Relaxed point defects in InWO4 (Cmmm)

Each is one defect in a periodic cell, named by the atoms that it adds and removes. Nearby atoms may have rearranged, and its site needn't be the most stable one. Unless it was free, the lattice is the bulk crystal's, which may come from another functional.

One In vacancy (In15O64W16, net moment 13 μB), relaxed in r2SCAN+U:
95
Lattice="-6.641 -6.765 6.4697 0 -13.53 12.9395 13.2821 13.53 0" pbc="T T T"
In 9.948 10.122 0.018
O 4.749 3.372 1.61
O 8.052 6.747 1.64
O 11.38 10.179 1.626
O 1.506 0.011 1.718
O 0.019 -2.168 3.109
In 3.326 3.364 3.23
O 6.644 4.566 3.209
O 10.027 7.967 3.211
In 9.97 10.074 3.243
O 3.371 1.242 3.27
In 6.65 6.702 3.307
O 8.153 6.72 4.749
O -1.875 -3.371 4.829
W 0.012 -3.449 4.771
O 1.411 -0.019 4.832
W 3.315 -0.014 4.841
W 6.64 3.352 4.796
O 4.757 3.421 4.898
W 9.935 6.735 4.875
O 0.014 -4.617 6.411
O 0.018 -2.184 6.445
O -3.26 -5.547 6.461
In -3.296 -3.42 6.45
O 3.306 -1.258 6.464
In 0.011 -0.019 6.468
O 3.305 1.222 6.474
O 6.63 2.153 6.55
O 10.021 5.509 6.49
O 6.642 4.626 6.567
W 0.005 -3.395 8.025
O 8.064 -0.052 8.029
W 6.647 3.524 7.964
W -3.352 -6.773 8.074
O -1.387 -6.761 8.108
O 4.759 -3.452 8.055
O 1.905 -3.442 8.103
O 5.227 -0.054 8.059
W 3.321 -0.023 8.093
O 11.399 3.301 8.102
O 8.548 3.375 8.075
O 1.411 -6.768 8.17
O 9.897 1.206 9.646
O 6.646 2.152 9.623
O -3.256 -8.018 9.729
In -0.04 -6.808 9.723
O -0.009 -4.616 9.723
In 3.326 -3.356 9.712
O 6.65 -2.179 9.688
O 3.371 -1.266 9.669
In 6.638 0.003 9.701
In 9.968 3.369 9.699
O -0.009 -8.963 9.787
O 3.275 -5.5 9.874
O -1.903 -10.219 11.325
O -4.742 -10.145 11.297
W 3.313 -6.785 11.27
O 4.76 -3.374 11.32
O 5.25 -0.041 11.297
O 8.035 -0.035 11.307
W 9.983 -0.028 11.296
O -1.422 -6.748 11.361
O 1.406 -6.748 11.35
O 1.88 -3.352 11.368
W 6.653 -3.399 11.388
W -0.001 -10.335 11.452
O 3.323 -8.012 12.831
O 3.328 -5.552 12.848
O -3.364 -12.322 12.927
O -0.002 -11.425 12.86
In -3.334 -10.158 12.931
O -0.007 -8.955 12.852
In -0.014 -6.783 12.938
In 3.345 -3.385 12.947
In 6.626 -0.019 12.941
O 6.658 -4.618 12.962
O 6.655 -2.185 13.015
O 9.916 -1.244 12.95
W -3.325 -13.537 14.484
O 1.889 -10.181 14.501
W 3.316 -6.781 14.54
O 5.211 -6.789 14.547
W 0.006 -10.149 14.616
W 6.645 -3.362 14.643
O 8.539 -3.419 14.595
O -1.567 -13.529 14.763
In 0.018 -13.504 16.109
O 3.266 -8.029 16.108
O 0.018 -11.36 16.199
O -3.383 -14.809 16.336
O 6.642 -4.642 16.3
O 5.125 -6.808 17.669
O -4.742 -16.978 17.794
O -1.419 -13.546 17.777
O 1.906 -10.13 17.79

One O vacancy (In16O63W16, net moment 16 μB), relaxed in r2SCAN+U:
95
Lattice="-6.641 -6.765 6.4697 0 -13.53 12.9395 13.2821 13.53 0" pbc="T T T"
O 1.424 0.03 1.589
O 4.739 3.378 1.623
O 8.06 6.755 1.625
O 11.379 10.129 1.623
O 0 -2.148 3.228
In 0 -0.019 3.202
O 3.331 1.205 3.24
In 3.327 3.347 3.234
O 6.641 4.617 3.242
O 9.972 7.97 3.23
In 9.968 10.112 3.236
In 6.641 6.746 3.268
O -1.902 -3.387 4.847
W 0 -3.392 4.84
O 1.419 -0.01 4.844
O 4.738 3.364 4.847
W 3.317 -0.023 4.85
W 6.641 3.425 4.892
W 9.947 6.731 4.858
O 8.066 6.795 4.88
O -3.306 -5.558 6.47
O 0 -4.615 6.47
In -3.286 -3.408 6.47
In 3.286 -3.408 6.47
O 0 -2.162 6.47
O 3.318 -1.258 6.47
In 0 -0.029 6.47
In 6.641 0.003 6.47
O 3.318 1.209 6.47
O 6.641 2.147 6.47
In 3.332 3.36 6.47
O 6.641 4.61 6.47
O 9.981 5.504 6.47
O 4.762 -3.466 8.044
W 6.641 3.425 8.047
W -3.335 -6.799 8.081
O -1.422 -6.786 8.092
O 1.422 -6.786 8.092
W 0 -3.392 8.1
O 1.902 -3.387 8.092
W 3.317 -0.023 8.089
O 5.221 -0.036 8.084
O 8.061 -0.036 8.084
O 8.544 3.364 8.092
O 11.387 3.37 8.095
O 0 -8.923 9.721
O -3.324 -8.029 9.707
In 0 -6.73 9.701
O 3.31 -5.56 9.709
O 0 -4.603 9.7
In 3.315 -3.418 9.704
O 6.641 -2.158 9.688
O 3.317 -1.264 9.702
In 6.641 0.035 9.709
O 9.951 1.205 9.7
O 6.641 2.162 9.709
In 9.956 3.347 9.706
O -4.739 -10.152 11.317
W 0 -10.122 11.283
O -1.42 -6.801 11.325
O 1.42 -6.801 11.325
W 3.325 -6.788 11.32
O 1.903 -3.401 11.317
O 4.746 -3.395 11.314
W 6.641 -3.403 11.337
O 5.219 -0.021 11.317
O 8.063 -0.021 11.317
W 9.976 -0.034 11.328
O -1.879 -10.231 11.365
In 0 -12.782 12.939
O -3.335 -12.323 12.939
O 0 -8.96 12.939
O 3.323 -8.023 12.939
O 3.323 -5.556 12.939
O 6.641 -4.629 12.939
In 3.309 -3.405 12.939
O 6.641 -2.168 12.939
O 9.943 -1.261 12.939
In 6.641 -0.005 12.939
O -1.424 -13.5 14.529
O 1.879 -10.231 14.514
W 6.641 -3.403 14.542
W -3.306 -13.564 14.551
W 0 -10.122 14.596
W 3.325 -6.788 14.559
O 5.222 -6.775 14.565
O 8.536 -3.395 14.565
O -3.317 -14.794 16.177
O 0 -11.383 16.188
O 3.324 -8.029 16.172
O 6.641 -4.618 16.161
O -4.762 -16.996 17.835
O -1.419 -13.54 17.784
O 1.895 -10.16 17.784
O 5.217 -6.735 17.82

One W vacancy (In16O64W15, net moment 10 μB), relaxed in r2SCAN+U:
95
Lattice="-6.641 -6.765 6.4697 0 -13.53 12.9395 13.2821 13.53 0" pbc="T T T"
O 1.386 0 1.617
O 4.724 3.415 1.617
O 8.044 6.765 1.617
O 11.405 10.156 1.617
O 9.962 8 3.102
In 0.145 0 3.181
In 9.962 10.135 3.226
O 0.025 -2.18 3.262
O 6.623 4.61 3.255
O 3.321 1.357 3.643
O 8.065 6.765 4.737
O -1.9 -3.322 4.824
W 3.321 0 4.752
W 0 -3.382 4.852
O 4.741 3.443 4.881
W 6.641 3.382 4.852
O 1.424 0 4.967
W 9.962 6.765 4.952
O -3.321 -5.408 6.062
O 9.962 5.408 6.062
O -0.025 -4.585 6.443
O -0.018 -2.155 6.45
O 6.659 2.155 6.45
O 6.666 4.585 6.443
In -6.496 -6.765 6.524
In -0.145 -6.765 6.524
In 3.321 -3.37 6.479
In 3.321 3.37 6.479
O 3.321 -1.235 6.602
O 3.321 1.235 6.602
O -1.386 -6.765 8.087
O 1.459 -6.765 8.087
W -0.018 -3.398 8.087
O 1.877 -3.391 8.087
O 4.764 -3.391 8.087
W 3.321 0 8.087
O 5.238 0 8.087
O 8.071 0 8.087
W 6.659 3.398 8.087
O 8.559 3.35 8.087
O 11.365 3.35 8.087
O 3.321 -5.526 9.605
O 3.321 -1.235 9.572
O -0.025 -8.945 9.732
In -0.145 -6.765 9.651
O -0.025 -4.585 9.732
In 3.321 -3.37 9.696
O 6.659 -2.155 9.725
In 6.665 0 9.712
O 9.962 1.207 9.727
O 6.659 2.155 9.725
In 9.962 3.348 9.711
O -3.321 -8.122 10.112
O 1.432 -6.765 11.245
O 5.217 0 11.207
W 0 -10.147 11.322
W 3.321 -6.765 11.294
O 1.9 -3.443 11.293
O 4.741 -3.443 11.293
W 6.641 -3.382 11.322
W 9.962 0 11.35
O -4.741 -10.208 11.351
O -1.9 -10.208 11.351
O -1.424 -6.765 11.437
O 8.073 0 11.399
O 0.025 -11.35 12.912
In 3.321 -10.113 12.933
O 0.018 -8.92 12.919
O 3.321 -7.972 12.917
In 0.024 -6.765 12.932
In 6.617 -6.765 12.932
O 3.321 -5.558 12.917
O 6.623 -4.61 12.919
In 3.321 -3.417 12.933
O 6.616 -2.18 12.912
O -3.321 -12.291 13.039
O 9.962 -1.239 13.039
W -3.321 -13.53 14.557
O -1.459 -13.53 14.557
W 0.018 -10.163 14.557
O 1.917 -10.115 14.557
W 3.321 -6.765 14.557
O 5.211 -6.765 14.557
W 6.623 -3.367 14.557
O 8.518 -3.374 14.557
O -3.321 -14.769 16.075
O 0.025 -11.35 16.201
In 3.321 -10.113 16.181
O 3.321 -7.972 16.197
In 6.617 -6.765 16.182
O 6.623 -4.61 16.194
O -1.432 -13.53 17.715
O -4.741 -16.852 17.763
O 1.9 -10.087 17.82
O 5.209 -6.765 17.869
